Relaxed structures from a DFT study of Cl substituting for Ru at the coincidence interface of RuAl(110) with Ti-terminated TiN(111)

They can include metastable forms and reference structures, such as a clean host or a free molecule. Learned potentials proposed many of the starting structures, and made any amorphous part.

A periodic cell (Al78ClN63Ru77Ti84), relaxed in r2SCAN with the first 68 atoms held:
303
Lattice="-2.9827 8.4365 0 -17.8964 -4.2182 0 0.049 0.2962 22.4024" pbc="T T T"
N -12.57 -0.913 18.349
N -15.535 -0.338 18.343
N -14.607 4.693 18.337
N -14.542 -3.151 18.364
N -17.485 -2.55 18.403
N -9.612 -1.518 18.416
N -18.515 0.248 18.357
N -7.617 0.705 18.439
N -10.617 1.309 18.4
N -13.598 1.882 18.378
N -16.556 2.457 18.387
N -19.497 3.048 18.406
N -8.658 3.514 18.415
N -11.647 4.104 18.364
N -3.623 5.074 18.389
N -6.622 5.694 18.447
N -4.571 7.875 18.431
N -4.587 0.071 18.464
N -2.596 2.283 18.455
N -5.631 2.909 18.454
N -9.627 6.313 18.472
Ti -12.896 -2.577 19.523
Ti -15.791 -1.997 19.533
Ti -11.995 2.434 19.497
Ti -0.883 2.808 19.515
Ti -14.958 3.036 19.514
Ti -12.997 5.222 19.54
Ti -4.922 6.165 19.546
Ti -7.98 -0.923 19.558
Ti -10.929 -0.317 19.562
Ti -13.887 0.222 19.587
Ti -2.849 0.608 19.623
Ti -16.855 0.752 19.596
Ti -5.904 1.201 19.615
Ti -8.972 1.828 19.593
Ti -3.946 3.429 19.582
Ti -17.883 3.623 19.553
Ti -7.011 4.033 19.61
Ti -10.038 4.619 19.611
Ti -1.94 5.539 19.564
Ti -7.95 6.827 19.589
Ti -2.895 8.449 19.572
Ru -15.34 4.634 21.64
Ru -18.453 4.808 21.649
Ru -12.335 0.42 21.672
Ru -9.36 0.365 21.673
Ru -15.378 0.53 21.69
Ru -18.414 0.641 21.697
Ru -0.652 0.641 21.748
Ru -12.19 4.625 21.726
Ru -3.452 4.836 21.716
Ru -6.486 0.363 21.788
Ru -9.165 4.659 21.817
Ru -6.302 4.822 21.774
Al -10.859 -1.746 21.929
Al -13.932 -1.593 21.899
Al -17.003 -1.483 21.92
Ru -3.638 0.549 21.852
Al -13.752 2.548 21.922
Al -10.732 2.527 21.921
Al -16.845 2.63 21.941
Al -7.798 2.546 21.99
Al -4.996 2.647 22.024
Al -2.088 2.718 21.974
Al -19.919 2.755 21.967
Al -10.791 6.669 22.092
Al -4.99 6.977 22.1
Al -7.888 6.814 22.215
Al -16.962 -3.949 1.533
Ru -15.455 -1.88 1.531
Ru -12.43 -1.937 1.525
Al -13.912 0.19 1.477
Al -10.919 0.151 1.492
Al -7.928 0.169 1.549
Al -16.961 0.252 1.479
Ru -15.405 2.32 1.545
Al -16.917 4.436 1.509
Al -13.893 4.38 1.536
Al -2.042 4.488 1.537
Ru -9.429 -1.977 1.601
Ru -18.454 -1.841 1.582
Al -2.053 0.269 1.621
Ru -12.39 2.271 1.554
Ru -9.414 2.278 1.592
Ru -6.459 2.313 1.641
Ru -18.433 2.369 1.56
Ru -3.515 2.356 1.631
Al -10.895 4.363 1.615
Al -4.968 4.455 1.618
Ru -3.514 6.602 1.638
Al -5.015 0.216 1.675
Al -7.905 4.403 1.663
Ru -9.438 6.487 1.731
Ru -6.463 6.566 1.739
Ru -15.475 0.216 3.547
Al -13.942 -1.903 3.645
Ru -18.442 0.233 3.632
Ru -12.437 0.192 3.612
Ru -9.375 0.181 3.573
Ru -18.424 4.448 3.638
Al -16.945 -1.891 3.673
Al -10.927 -1.93 3.672
Ru -6.476 0.198 3.739
Ru -0.528 0.233 3.691
Al -19.907 2.343 3.721
Al -16.928 2.347 3.668
Al -13.941 2.313 3.672
Al -10.922 2.297 3.691
Al -2.023 2.334 3.739
Ru -15.423 4.444 3.667
Ru -12.434 4.368 3.714
Ru -9.439 4.402 3.736
Ru -6.453 4.434 3.749
Ru -3.497 4.448 3.709
Ru -3.503 0.223 3.756
Al -7.94 2.322 3.756
Al -4.986 2.325 3.777
Al -10.95 6.487 3.778
Al -7.963 6.532 3.836
Al -4.973 6.553 3.808
Al -14.075 0.2 5.539
Al -10.76 0.208 5.477
Al -16.964 0.202 5.674
Al -16.921 4.436 5.746
Ru -18.42 -1.918 5.817
Ru -15.445 -1.9 5.762
Ru -12.414 -1.836 5.798
Al -7.964 0.217 5.812
Al -1.999 0.203 5.838
Ru -12.429 2.232 5.838
Ru -18.424 2.308 5.803
Ru -15.451 2.304 5.796
Ru -9.456 2.335 5.847
Al -19.904 4.419 5.768
Al -13.938 4.408 5.786
Al -10.963 4.419 5.82
Al -7.964 4.442 5.847
Al -2.007 4.413 5.797
Ru -9.462 -1.902 5.851
Al -4.999 0.213 5.876
Ru -6.477 2.328 5.891
Ru -3.497 2.307 5.878
Al -4.979 4.425 5.857
Ru -9.473 6.547 5.898
Ru -6.47 6.542 5.906
Ru -3.484 6.523 5.867
Cl -12.105 0.202 7.342
Al -14.007 -1.981 7.823
Ru -15.459 0.189 7.755
Al -16.896 -1.968 7.895
Ru -18.394 0.147 7.887
Ru -0.485 0.146 7.928
Ru -9.564 0.254 7.885
Al -16.956 2.307 7.905
Al -14.07 2.418 7.894
Ru -18.422 4.373 7.88
Ru -15.461 4.479 7.904
Al -10.855 -2.04 7.961
Ru -6.544 0.249 7.993
Ru -3.481 0.198 7.984
Al -19.884 2.248 7.97
Al -4.995 2.307 8.025
Al -1.966 2.265 7.979
Al -8.009 2.373 8.006
Al -10.885 2.509 7.953
Ru -12.457 4.398 7.954
Ru -6.498 4.445 7.973
Ru -3.479 4.38 7.959
Ru -9.474 4.523 7.963
Al -4.968 6.501 8.01
Al -10.995 6.583 8.009
Al -7.981 6.591 8.025
Al -13.963 0.264 9.66
Al -16.859 0.076 9.827
Al -11.043 0.409 9.918
Al -19.772 4.326 9.947
Al -16.901 4.384 9.897
Ru -15.228 -1.921 10.045
Al -1.865 0.092 9.997
Al -4.948 0.207 10.013
Al -8.049 0.351 9.984
Al -1.94 4.285 9.953
Al -5.019 4.412 9.98
Al -14.068 4.497 9.971
Al -11.089 4.55 10.021
Al -8.086 4.51 10.007
Ru -12.425 -1.712 10.142
Ru -15.543 2.239 10.147
Ru -12.664 2.383 10.136
Ru -18.221 -2.032 10.169
Ru -9.542 -1.763 10.236
Ru -18.408 2.203 10.198
Ru -9.653 2.437 10.189
Ru -3.442 6.398 10.223
Ru -6.475 6.524 10.231
Ru -9.524 6.641 10.249
Ru -3.404 2.235 10.27
Ru -6.524 2.4 10.275
Ti -12.919 -2.586 12.266
Ti -16.002 -1.988 12.29
Ti -13.879 0.227 12.314
Ti -11.801 2.439 12.317
Ti -1.042 2.828 12.346
Ti -14.825 3.026 12.319
Ti -17.886 3.624 12.342
Ti -4.983 6.304 12.323
Ti -7.948 6.834 12.335
Ti -7.914 -1.063 12.363
Ti -10.861 -0.457 12.396
Ti -3.064 0.619 12.383
Ti -16.911 0.893 12.374
Ti -5.956 1.201 12.395
Ti -8.838 1.833 12.388
Ti -3.953 3.436 12.364
Ti -6.879 4.022 12.408
Ti -9.84 4.621 12.433
Ti -12.857 5.232 12.351
Ti -2.001 5.736 12.352
Ti -3.06 8.466 12.405
N -14.255 -1.46 13.439
N -11.232 -2.088 13.486
N -17.262 -0.819 13.483
N -9.234 0.138 13.511
N -12.21 0.742 13.453
N -1.369 1.171 13.514
N -15.208 1.356 13.469
N -18.214 1.98 13.528
N -13.177 3.541 13.506
N -2.339 4.009 13.51
N -16.205 4.151 13.466
N -5.28 4.599 13.531
N -19.238 4.774 13.458
N -8.235 5.175 13.543
N -11.212 5.748 13.527
N -6.282 -0.466 13.57
N -4.31 1.772 13.554
N -7.228 2.364 13.582
N -10.186 2.951 13.56
N -3.322 6.808 13.56
N -6.302 7.395 13.575
Ti -14.586 -3.134 14.641
Ti -17.561 -2.521 14.687
Ti -9.564 -1.543 14.712
Ti -12.575 -0.936 14.672
Ti -15.57 -0.322 14.668
Ti -18.566 0.301 14.702
Ti -7.613 0.678 14.748
Ti -10.565 1.278 14.702
Ti -13.539 1.859 14.658
Ti -2.642 2.298 14.724
Ti -16.531 2.484 14.682
Ti -19.523 3.116 14.708
Ti -11.56 4.094 14.736
Ti -14.568 4.701 14.683
Ti -3.639 5.135 14.718
Ti -6.613 5.711 14.729
Ti -9.573 6.297 14.738
Ti -4.631 7.933 14.75
Ti -4.641 0.086 14.772
Ti -5.604 2.895 14.762
Ti -8.567 3.5 14.772
N -12.906 -2.606 15.909
N -15.881 -2.005 15.92
N -10.921 -0.392 15.94
N -13.902 0.205 15.91
N -16.878 0.805 15.928
N -11.912 2.413 15.939
N -14.894 3.011 15.918
N -17.872 3.625 15.931
N -12.908 5.234 15.942
N -7.929 -0.989 15.986
N -2.97 0.625 15.995
N -5.946 1.226 16.01
N -8.926 1.821 15.984
N -0.975 2.823 15.955
N -3.962 3.431 15.984
N -6.94 4.043 16.003
N -9.923 4.642 15.986
N -1.969 5.637 15.958
N -4.955 6.25 15.99
N -7.932 6.851 16.009
N -2.963 8.452 15.961
Ti -14.212 -1.467 17.143
Ti -11.239 -2.057 17.173
Ti -17.204 -0.875 17.166
Ti -6.28 -0.449 17.243
Ti -9.279 0.165 17.219
Ti -12.26 0.759 17.184
Ti -1.29 1.14 17.229
Ti -15.221 1.344 17.191
Ti -18.197 1.922 17.198
Ti -7.269 2.356 17.243
Ti -10.271 2.962 17.193
Ti -13.266 3.556 17.152
Ti -2.312 3.941 17.209
Ti -16.232 4.162 17.156
Ti -5.303 4.565 17.239
Ti -19.194 4.759 17.194
Ti -11.268 5.781 17.226
Ti -3.269 6.755 17.214
Ti -6.264 7.378 17.248
Ti -4.266 1.754 17.273
Ti -8.295 5.194 17.26

A periodic cell (Al78ClN63Ru77Ti84), relaxed in r2SCAN with the first 68 atoms held:
303
Lattice="-2.9827 8.4365 0 -17.8964 -4.2182 0 0.049 0.2962 22.4024" pbc="T T T"
N -12.57 -0.913 18.349
N -15.535 -0.338 18.343
N -14.607 4.693 18.337
N -14.542 -3.151 18.364
N -17.485 -2.55 18.403
N -9.612 -1.518 18.416
N -18.515 0.248 18.357
N -7.617 0.705 18.439
N -10.617 1.309 18.4
N -13.598 1.882 18.378
N -16.556 2.457 18.387
N -19.497 3.048 18.406
N -8.658 3.514 18.415
N -11.647 4.104 18.364
N -3.623 5.074 18.389
N -6.622 5.694 18.447
N -4.571 7.875 18.431
N -4.587 0.071 18.464
N -2.596 2.283 18.455
N -5.631 2.909 18.454
N -9.627 6.313 18.472
Ti -12.896 -2.577 19.523
Ti -15.791 -1.997 19.533
Ti -11.995 2.434 19.497
Ti -0.883 2.808 19.515
Ti -14.958 3.036 19.514
Ti -12.997 5.222 19.54
Ti -4.922 6.165 19.546
Ti -7.98 -0.923 19.558
Ti -10.929 -0.317 19.562
Ti -13.887 0.222 19.587
Ti -2.849 0.608 19.623
Ti -16.855 0.752 19.596
Ti -5.904 1.201 19.615
Ti -8.972 1.828 19.593
Ti -3.946 3.429 19.582
Ti -17.883 3.623 19.553
Ti -7.011 4.033 19.61
Ti -10.038 4.619 19.611
Ti -1.94 5.539 19.564
Ti -7.95 6.827 19.589
Ti -2.895 8.449 19.572
Ru -15.34 4.634 21.64
Ru -18.453 4.808 21.649
Ru -12.335 0.42 21.672
Ru -9.36 0.365 21.673
Ru -15.378 0.53 21.69
Ru -18.414 0.641 21.697
Ru -0.652 0.641 21.748
Ru -12.19 4.625 21.726
Ru -3.452 4.836 21.716
Ru -6.486 0.363 21.788
Ru -9.165 4.659 21.817
Ru -6.302 4.822 21.774
Al -10.859 -1.746 21.929
Al -13.932 -1.593 21.899
Al -17.003 -1.483 21.92
Ru -3.638 0.549 21.852
Al -13.752 2.548 21.922
Al -10.732 2.527 21.921
Al -16.845 2.63 21.941
Al -7.798 2.546 21.99
Al -4.996 2.647 22.024
Al -2.088 2.718 21.974
Al -19.919 2.755 21.967
Al -10.791 6.669 22.092
Al -4.99 6.977 22.1
Al -7.888 6.814 22.215
Al -16.953 -3.948 1.528
Ru -15.448 -1.874 1.526
Ru -12.422 -1.929 1.52
Al -13.906 0.192 1.491
Al -10.904 0.16 1.51
Al -16.933 0.25 1.503
Ru -15.396 2.313 1.536
Al -16.918 4.439 1.481
Al -13.886 4.384 1.498
Al -2.028 4.488 1.541
Ru -9.425 -1.958 1.596
Ru -18.442 -1.837 1.584
Al -7.952 0.178 1.6
Al -2.042 0.272 1.62
Ru -12.381 2.276 1.551
Ru -9.411 2.281 1.597
Ru -6.459 2.315 1.642
Ru -18.423 2.366 1.556
Ru -3.507 2.359 1.631
Al -10.877 4.369 1.595
Al -4.962 4.456 1.619
Ru -3.506 6.604 1.635
Al -5.012 0.223 1.677
Al -7.898 4.408 1.661
Ru -9.435 6.498 1.729
Ru -6.456 6.57 1.735
Al -13.932 -1.893 3.621
Ru -18.413 0.231 3.642
Ru -15.42 0.22 3.602
Ru -12.415 0.207 3.613
Ru -18.403 4.445 3.623
Ru -15.412 4.428 3.605
Al -16.915 -1.882 3.672
Al -10.929 -1.905 3.669
Ru -9.434 0.203 3.671
Ru -6.468 0.21 3.744
Ru -0.504 0.239 3.69
Al -19.888 2.342 3.715
Al -16.914 2.331 3.653
Al -13.914 2.317 3.652
Al -10.917 2.313 3.705
Al -2.001 2.339 3.736
Ru -12.422 4.412 3.653
Ru -9.43 4.416 3.731
Ru -6.445 4.438 3.747
Ru -3.48 4.452 3.706
Ru -3.483 0.232 3.75
Al -7.944 2.319 3.759
Al -4.971 2.331 3.775
Al -10.944 6.529 3.764
Al -7.943 6.544 3.823
Al -4.955 6.558 3.803
Ru -15.404 -1.903 5.748
Ru -12.444 -1.882 5.722
Al -16.91 0.207 5.702
Al -13.927 0.227 5.674
Al -10.92 0.228 5.73
Ru -15.428 2.328 5.749
Al -16.907 4.428 5.715
Al -13.93 4.45 5.724
Ru -18.382 -1.911 5.816
Ru -9.441 -1.877 5.813
Al -7.956 0.23 5.835
Al -1.97 0.209 5.834
Ru -18.393 2.309 5.796
Ru -12.44 2.342 5.768
Ru -9.442 2.344 5.842
Al -19.87 4.425 5.765
Al -10.944 4.449 5.797
Al -7.954 4.443 5.847
Al -4.956 4.434 5.848
Al -1.978 4.42 5.786
Al -4.963 0.225 5.863
Ru -6.456 2.336 5.888
Ru -3.466 2.319 5.874
Ru -6.448 6.548 5.896
Ru -3.453 6.532 5.86
Ru -9.442 6.561 5.871
Al -13.875 -1.885 7.818
Al -10.982 -1.853 7.773
Ru -15.411 0.189 7.775
Ru -12.427 0.275 7.779
Al -13.986 2.349 7.83
Ru -15.423 4.454 7.843
Al -16.835 -1.948 7.889
Ru -18.361 0.153 7.874
Ru -0.441 0.167 7.926
Ru -9.471 0.279 7.941
Al -16.912 2.298 7.878
Al -10.977 2.416 7.888
Ru -18.361 4.406 7.867
Ru -3.438 4.4 7.941
Ru -12.474 4.481 7.902
Ru -9.475 4.494 7.948
Al -10.941 6.597 7.932
Ru -6.458 0.248 7.983
Ru -3.438 0.203 7.976
Al -19.84 2.276 7.964
Al -4.946 2.327 8.01
Al -1.93 2.273 7.978
Al -7.969 2.379 7.996
Ru -6.465 4.456 7.966
Al -4.932 6.519 7.995
Al -7.956 6.574 8
Al -13.929 0.264 9.696
Al -16.825 0.054 9.817
Al -11.155 0.571 9.84
Al -19.725 4.343 9.937
Al -1.902 4.302 9.944
Al -16.857 4.381 9.877
Al -14.158 4.41 9.906
Al -11.012 4.471 9.947
Al -1.837 0.111 9.993
Al -4.891 0.227 10.014
Al -7.857 0.439 10.001
Al -8.066 4.506 9.986
Al -4.945 4.455 9.96
Ru -15.132 -1.93 10.08
Ru -12.265 -1.711 10.105
Ru -15.543 2.209 10.137
Ru -12.693 2.494 10.102
Ru -18.169 -2.022 10.168
Ru -18.376 2.21 10.197
Ru -9.578 2.393 10.172
Ru -3.406 6.429 10.214
Ru -6.442 6.527 10.217
Ru -9.485 6.649 10.235
Ru -3.359 2.255 10.261
Ru -6.418 2.476 10.271
Cl -9.783 -1.624 10.73
Ti -12.984 -2.583 12.305
Ti -16.008 -1.984 12.291
Ti -13.913 0.232 12.324
Ti -11.799 2.433 12.308
Ti -1.049 2.823 12.342
Ti -14.842 3.019 12.314
Ti -17.895 3.633 12.333
Ti -4.977 6.304 12.32
Ti -7.934 6.824 12.32
Ti -7.857 -1.056 12.404
Ti -10.953 -0.424 12.441
Ti -3.06 0.613 12.381
Ti -16.931 0.889 12.367
Ti -5.957 1.194 12.378
Ti -8.842 1.813 12.391
Ti -3.955 3.427 12.359
Ti -6.877 4.015 12.394
Ti -9.839 4.616 12.409
Ti -12.884 5.172 12.419
Ti -2.001 5.734 12.352
Ti -3.057 8.465 12.397
N -16.264 -3.662 13.459
N -11.25 -2.098 13.499
N -14.282 -1.45 13.461
N -17.273 -0.819 13.488
N -9.249 0.115 13.503
N -12.242 0.758 13.471
N -1.371 1.168 13.511
N -15.226 1.362 13.475
N -4.315 1.765 13.545
N -18.22 1.981 13.526
N -10.194 2.947 13.546
N -13.191 3.521 13.515
N -2.342 4.007 13.507
N -16.21 4.15 13.463
N -5.281 4.596 13.524
N -8.233 5.17 13.536
N -11.23 5.744 13.519
N -6.277 -0.473 13.564
N -7.227 2.357 13.571
N -3.323 6.806 13.558
N -6.301 7.389 13.57
Ti -14.597 -3.136 14.647
Ti -17.569 -2.522 14.685
Ti -9.577 -1.546 14.737
Ti -12.577 -0.942 14.678
Ti -15.578 -0.323 14.669
Ti -18.574 0.299 14.704
Ti -10.565 1.281 14.704
Ti -13.548 1.858 14.665
Ti -2.645 2.295 14.72
Ti -16.542 2.494 14.68
Ti -19.529 3.115 14.706
Ti -11.558 4.093 14.729
Ti -14.578 4.703 14.688
Ti -3.64 5.132 14.717
Ti -6.614 5.708 14.728
Ti -9.586 6.28 14.726
Ti -4.633 7.931 14.747
Ti -4.648 0.08 14.765
Ti -7.619 0.68 14.754
Ti -5.607 2.89 14.756
Ti -8.572 3.495 14.761
N -12.915 -2.607 15.919
N -15.889 -2.005 15.924
N -10.923 -0.394 15.941
N -13.909 0.205 15.915
N -16.885 0.806 15.929
N -11.915 2.413 15.939
N -14.901 3.01 15.922
N -17.878 3.624 15.934
N -12.911 5.232 15.944
N -7.932 -0.993 15.982
N -2.975 0.621 15.991
N -5.949 1.224 16.006
N -8.928 1.822 15.982
N -0.98 2.822 15.955
N -3.965 3.429 15.982
N -6.943 4.041 15.998
N -9.921 4.637 15.986
N -1.973 5.637 15.958
N -4.958 6.248 15.987
N -7.937 6.846 16.004
N -2.966 8.451 15.96
Ti -11.244 -2.058 17.183
Ti -14.219 -1.465 17.15
Ti -17.209 -0.877 17.169
Ti -6.281 -0.452 17.239
Ti -9.282 0.164 17.221
Ti -12.262 0.756 17.183
Ti -1.292 1.14 17.228
Ti -15.226 1.346 17.194
Ti -18.199 1.922 17.198
Ti -7.272 2.355 17.238
Ti -10.272 2.961 17.192
Ti -13.267 3.558 17.153
Ti -2.315 3.94 17.208
Ti -16.234 4.159 17.162
Ti -5.304 4.563 17.238
Ti -19.195 4.758 17.194
Ti -11.267 5.78 17.23
Ti -3.271 6.754 17.212
Ti -6.263 7.378 17.248
Ti -4.268 1.753 17.27
Ti -8.294 5.192 17.259

A slab (Al78ClN63Ru77Ti84, net moment 13.7 μB), relaxed in r2SCAN with the first 68 atoms held:
303
Lattice="-2.9827 8.4365 0 -17.8964 -4.2182 0 0 0 33.09" pbc="T T F"
N -14.542 -3.151 12.512
N -12.57 -0.913 12.497
N -15.535 -0.338 12.491
N -18.515 0.248 12.505
N -10.617 1.309 12.548
N -13.598 1.882 12.526
N -16.556 2.457 12.535
N -11.647 4.104 12.512
N -14.607 4.693 12.485
N -3.623 5.074 12.537
N -17.485 -2.55 12.551
N -9.612 -1.518 12.564
N -4.587 0.071 12.612
N -7.617 0.705 12.587
N -2.596 2.283 12.603
N -5.631 2.909 12.602
N -19.497 3.048 12.554
N -8.658 3.514 12.564
N -6.622 5.694 12.595
N -9.627 6.313 12.62
N -4.571 7.875 12.579
Ti -11.995 2.434 13.645
Ti -12.896 -2.577 13.671
Ti -15.791 -1.997 13.681
Ti -18.78 -1.41 13.663
Ti -7.98 -0.923 13.706
Ti -10.929 -0.317 13.71
Ti -13.887 0.222 13.735
Ti -16.855 0.752 13.744
Ti -19.837 1.321 13.712
Ti -8.972 1.828 13.741
Ti -14.958 3.036 13.662
Ti -3.946 3.429 13.73
Ti -17.883 3.623 13.701
Ti -20.792 4.231 13.72
Ti -12.997 5.222 13.688
Ti -4.922 6.165 13.694
Ti -7.95 6.827 13.738
Ti -2.849 0.608 13.771
Ti -5.904 1.201 13.764
Ti -7.011 4.033 13.758
Ti -10.038 4.619 13.76
Ru -15.47 -3.628 15.797
Ru -12.335 0.42 15.821
Ru -9.36 0.365 15.821
Ru -15.378 0.53 15.838
Ru -18.414 0.641 15.845
Ru -15.34 4.634 15.788
Ru -6.486 0.363 15.936
Ru -0.652 0.641 15.897
Ru -12.19 4.625 15.875
Ru -6.302 4.822 15.922
Ru -3.452 4.836 15.864
Al -13.932 -1.593 16.047
Ru -3.638 0.549 16
Ru -9.165 4.659 15.965
Al -10.859 -1.746 16.077
Al -17.003 -1.483 16.068
Al -13.752 2.548 16.07
Al -10.732 2.527 16.069
Al -7.798 2.546 16.138
Al -16.845 2.63 16.089
Al -2.088 2.718 16.123
Al -19.919 2.755 16.115
Al -7.808 -1.767 16.24
Al -4.996 2.647 16.172
Al -4.99 6.977 16.248
Al -7.888 6.814 16.363
Cl -2.651 2.309 4.75
Ti -12.894 -2.585 6.499
Ti -15.891 -1.994 6.509
Ti -18.863 -1.388 6.533
Ti -7.928 -0.962 6.541
Ti -10.912 -0.365 6.516
Ti -13.895 0.227 6.501
Ti -16.888 0.821 6.511
Ti -19.866 1.449 6.535
Ti -8.922 1.841 6.539
Ti -11.903 2.445 6.518
Ti -14.885 3.043 6.503
Ti -17.883 3.633 6.513
Ti -20.841 4.218 6.537
Ti -9.92 4.658 6.538
Ti -12.897 5.256 6.52
Ti -2.979 0.612 6.555
Ti -5.978 1.229 6.562
Ti -3.983 3.446 6.55
Ti -6.943 4.045 6.556
Ti -4.956 6.246 6.554
Ti -7.937 6.863 6.558
N -16.218 -3.671 7.637
N -11.241 -2.048 7.626
N -14.229 -1.454 7.616
N -17.199 -0.855 7.634
N -12.239 0.762 7.625
N -1.31 1.148 7.636
N -15.226 1.354 7.616
N -18.208 1.953 7.637
N -10.251 2.978 7.647
N -13.234 3.575 7.625
N -2.307 3.961 7.631
N -16.22 4.167 7.615
N -11.245 5.792 7.649
N -6.278 -0.441 7.679
N -9.257 0.165 7.651
N -4.294 1.76 7.655
N -7.276 2.375 7.678
N -5.304 4.584 7.678
N -8.266 5.185 7.672
N -3.301 6.775 7.664
N -6.285 7.37 7.677
Ti -14.563 -3.138 8.824
Ti -17.544 -2.542 8.843
Ti -9.591 -1.516 8.847
Ti -12.572 -0.922 8.825
Ti -15.559 -0.326 8.828
Ti -18.542 0.268 8.843
Ti -10.587 1.295 8.849
Ti -13.57 1.889 8.826
Ti -16.55 2.482 8.829
Ti -14.569 4.705 8.828
Ti -4.621 0.089 8.897
Ti -7.609 0.694 8.882
Ti -2.628 2.278 8.868
Ti -5.609 2.891 8.886
Ti -19.529 3.084 8.857
Ti -8.601 3.506 8.881
Ti -11.586 4.11 8.852
Ti -3.628 5.091 8.867
Ti -6.614 5.71 8.884
Ti -9.597 6.317 8.873
Ti -4.623 7.911 8.872
N -12.905 -2.598 10.073
N -15.878 -2.01 10.081
N -18.865 -1.41 10.098
N -7.939 -0.978 10.126
N -10.921 -0.377 10.09
N -13.902 0.212 10.073
N -2.962 0.612 10.133
N -16.877 0.803 10.078
N -5.949 1.226 10.148
N -19.859 1.4 10.101
N -8.937 1.836 10.12
N -11.922 2.432 10.084
N -14.904 3.019 10.071
N -3.962 3.415 10.122
N -17.874 3.614 10.084
N -6.954 4.037 10.137
N -20.853 4.219 10.107
N -9.935 4.649 10.12
N -12.913 5.25 10.087
N -4.95 6.237 10.127
N -7.938 6.85 10.146
Ti -16.207 -3.686 11.35
Ti -11.242 -2.051 11.327
Ti -14.214 -1.461 11.313
Ti -17.205 -0.879 11.325
Ti -12.261 0.762 11.334
Ti -15.223 1.346 11.344
Ti -10.279 2.971 11.347
Ti -13.266 3.564 11.31
Ti -16.227 4.158 11.315
Ti -6.279 -0.448 11.387
Ti -9.279 0.17 11.363
Ti -1.287 1.131 11.376
Ti -4.27 1.754 11.417
Ti -18.198 1.916 11.35
Ti -7.277 2.36 11.391
Ti -2.31 3.937 11.357
Ti -5.304 4.562 11.384
Ti -8.297 5.195 11.407
Ti -11.267 5.785 11.374
Ti -3.272 6.752 11.364
Ti -6.267 7.379 11.399
Al -16.867 4.731 18.043
Al -16.903 -3.652 18.09
Ru -15.396 -1.579 18.086
Ru -12.378 -1.641 18.079
Ru -18.391 -1.54 18.138
Al -10.866 0.449 18.069
Al -16.881 0.544 18.073
Al -13.86 0.483 18.057
Ru -15.348 2.602 18.096
Ru -12.338 2.562 18.104
Ru -9.368 2.569 18.143
Ru -18.373 2.662 18.113
Al -13.843 4.673 18.058
Al -10.841 4.657 18.149
Al -1.974 4.784 18.101
Ru -9.386 -1.672 18.15
Al -7.916 0.465 18.154
Al -4.969 0.514 18.224
Al -1.992 0.568 18.175
Ru -6.413 2.608 18.189
Ru -3.46 2.655 18.175
Al -7.852 4.7 18.212
Al -4.913 4.752 18.173
Ru -3.455 6.9 18.183
Ru -9.394 6.785 18.278
Ru -6.41 6.864 18.28
Al -16.863 -1.584 20.226
Al -13.876 -1.606 20.2
Al -10.9 -1.627 20.233
Ru -18.36 0.528 20.221
Ru -15.366 0.509 20.195
Ru -12.377 0.485 20.197
Ru -9.409 0.48 20.237
Al -16.858 2.622 20.215
Al -13.863 2.598 20.214
Al -10.884 2.591 20.245
Ru -18.35 4.742 20.197
Ru -15.366 4.712 20.187
Ru -12.384 4.693 20.223
Al -7.932 -1.626 20.314
Ru -6.431 0.497 20.292
Ru -3.444 0.526 20.296
Ru -0.458 0.538 20.252
Al -19.841 2.643 20.267
Al -7.911 2.601 20.285
Al -4.921 2.627 20.308
Al -1.962 2.637 20.282
Ru -9.394 4.701 20.277
Ru -6.402 4.73 20.3
Ru -3.427 4.751 20.261
Al -4.912 6.855 20.341
Al -7.902 6.831 20.364
Al -16.847 -3.703 22.336
Ru -15.358 -1.599 22.33
Ru -12.39 -1.611 22.338
Al -16.851 0.511 22.316
Al -13.871 0.502 22.307
Al -10.902 0.496 22.334
Ru -15.362 2.612 22.33
Ru -12.385 2.605 22.345
Al -16.855 4.722 22.308
Al -13.882 4.712 22.318
Ru -18.341 -1.591 22.355
Ru -9.422 -1.617 22.376
Al -7.931 0.496 22.371
Al -4.925 0.511 22.403
Al -1.944 0.521 22.386
Ru -18.342 2.621 22.35
Ru -9.41 2.608 22.375
Ru -6.425 2.614 22.398
Ru -3.436 2.623 22.432
Al -10.903 4.714 22.354
Al -7.912 4.725 22.387
Al -4.91 4.73 22.397
Al -1.944 4.73 22.366
Ru -9.412 6.828 22.413
Ru -6.41 6.841 22.43
Ru -3.423 6.846 22.4
Al -16.839 -1.601 24.437
Al -13.875 -1.604 24.447
Ru -18.33 0.506 24.433
Ru -15.355 0.509 24.418
Ru -12.392 0.502 24.428
Al -16.848 2.614 24.44
Al -13.874 2.613 24.441
Ru -18.333 4.728 24.43
Ru -15.368 4.719 24.421
Ru -12.397 4.719 24.439
Al -10.911 -1.608 24.462
Al -7.928 -1.605 24.486
Ru -9.423 0.499 24.453
Ru -6.436 0.51 24.47
Ru -3.434 0.523 24.545
Ru -0.435 0.517 24.452
Al -19.813 2.622 24.481
Al -10.905 2.61 24.469
Al -7.93 2.614 24.479
Al -4.95 2.618 24.5
Al -1.908 2.618 24.474
Ru -9.419 4.718 24.469
Ru -6.423 4.72 24.477
Ru -3.423 4.718 24.533
Al -7.927 6.83 24.515
Al -4.916 6.837 24.518
Al -16.829 -3.747 26.53
Ru -18.289 -1.606 26.535
Ru -15.366 -1.608 26.545
Al -1.851 0.448 26.542
Al -16.825 0.522 26.513
Al -13.882 0.503 26.516
Al -10.911 0.506 26.533
Al -7.948 0.487 26.545
Al -5.014 0.467 26.548
Ru -15.355 2.622 26.537
Al -16.843 4.735 26.52
Al -13.888 4.726 26.525
Al -10.923 4.714 26.544
Al -4.995 4.777 26.549
Al -1.842 4.758 26.529
Ru -12.398 -1.602 26.552
Ru -9.43 -1.612 26.565
Ru -18.299 2.628 26.562
Ru -12.397 2.61 26.554
Ru -9.416 2.618 26.573
Ru -6.471 2.618 26.564
Al -7.93 4.757 26.555
Ru -9.447 6.819 26.595
Ru -3.396 6.79 26.585
Ru -6.436 6.875 26.598
